Relaxed structures from a DFT study of the Σ83 (735)[11-2] symmetric tilt grain boundary in fluorite CoSi2

They can include metastable forms and reference structures, such as a clean host or a free molecule. Learned potentials proposed many of the starting structures, and made any amorphous part.

The cleaved cell (40 Co and 80 Si atoms), relaxed in r2SCAN:
120
Lattice="6.5102 0 0 -1.085 9.8851 0 0 0 36.5534" pbc="T T F"
Co 6.082 0.912 6.917
Si 4.966 2.925 6.882
Si -0.52 8.783 7.11
Co 2.772 2.666 7.441
Si 1.721 4.714 7.45
Si 3.968 0.723 7.638
Si 5.019 6.579 7.879
Co -0.46 4.544 8.017
Si 0.614 2.469 8.184
Si 1.75 8.323 8.376
Co 2.84 6.337 8.536
Si 3.864 4.261 8.698
Si 6.09 0.238 9.075
Si 0.657 6.09 9.316
Co -0.381 8.127 9.261
Si 2.797 2.001 9.612
Co 2.815 9.865 9.766
Si 3.934 7.853 9.889
Si 6.082 3.806 10.184
Co 0.643 1.788 10.389
Si 0.67 9.654 10.565
Si 2.82 5.595 10.726
Co 3.899 3.566 10.881
Si 4.975 1.543 11.083
Si -0.417 7.393 11.416
Co 0.667 5.358 11.503
Si 1.743 3.335 11.682
Si 2.807 9.165 11.958
Co 3.89 7.139 12.054
Si 4.993 5.128 12.183
Si 0.653 1.083 12.571
Si 1.742 6.905 12.835
Co 0.661 8.942 12.768
Si 3.905 2.866 13.081
Co 4.956 0.826 13.279
Si 4.972 8.696 13.367
Si 0.686 4.658 13.7
Co 1.775 2.622 13.901
Si 2.814 0.579 14.085
Si 3.902 6.428 14.233
Co 4.997 4.417 14.356
Si 6.079 2.398 14.527
Si 0.659 8.239 14.942
Co 1.77 6.225 15.05
Si 2.864 4.186 15.198
Si 4.92 0.14 15.464
Co 4.919 8.004 15.533
Si -0.445 5.982 15.642
Si 1.814 1.921 16.063
Si 2.822 7.75 16.447
Si 5.014 3.729 16.519
Co 1.713 9.745 16.476
Co 6.078 1.687 16.704
Si -0.524 9.556 16.775
Si 1.863 5.536 17.202
Co 2.95 3.517 17.47
Si 3.961 1.475 17.552
Si 0.721 3.301 17.749
Si 4.996 7.329 17.652
Co -0.405 5.269 17.764
Si 1.967 9.164 18.83
Si 6.141 1.117 18.881
Si 0.641 6.938 18.872
Co 2.957 7.064 18.856
Co -0.27 8.978 18.916
Si 4.1 5.022 18.954
Si 0.499 3.461 20.011
Si 3.795 1.51 20.077
Si 4.905 7.441 20.128
Co 2.788 3.532 20.226
Co -0.357 5.499 20.274
Si 1.924 5.594 20.432
Co 5.844 1.828 21.009
Si -0.749 9.698 20.978
Si 4.812 3.878 21.212
Co 1.499 9.785 21.15
Si 2.649 7.844 21.25
Si 1.617 1.991 21.608
Si 4.646 0.282 22.245
Co 4.664 8.17 22.239
Si 5.692 6.164 22.276
Si 2.598 4.238 22.51
Co 1.449 6.276 22.524
Si 0.419 8.358 22.803
Si 5.767 2.51 23.203
Co 4.672 4.53 23.41
Si 3.552 6.567 23.494
Si 2.535 0.668 23.626
Co 1.478 2.697 23.775
Si 0.409 4.734 24.009
Co 4.653 0.93 24.441
Si 4.686 8.817 24.403
Si 3.598 2.952 24.647
Si 1.435 7.007 24.839
Co 0.39 9.039 24.994
Si 0.358 1.18 25.142
Si 4.674 5.247 25.559
Co 3.578 7.256 25.683
Si 2.519 9.294 25.828
Si 1.458 3.437 25.997
Co 0.367 5.477 26.171
Si -0.724 7.502 26.363
Si 4.712 1.64 26.634
Co 3.595 3.663 26.832
Si 2.502 5.69 26.978
Si 0.353 9.767 27.199
Co 0.386 1.92 27.301
Si 5.799 3.928 27.493
Si 3.558 7.953 27.868
Co 3.616 0.142 28.01
Si 2.519 2.105 28.16
Si 0.328 6.165 28.379
Co -0.758 8.238 28.528
Si 5.791 0.368 28.666
Si 3.681 4.422 28.947
Co 2.482 6.36 29.148
Si 1.413 8.42 29.114
Si 0.235 2.58 29.452
Co 5.795 4.607 29.649
Si 4.684 6.625 29.671
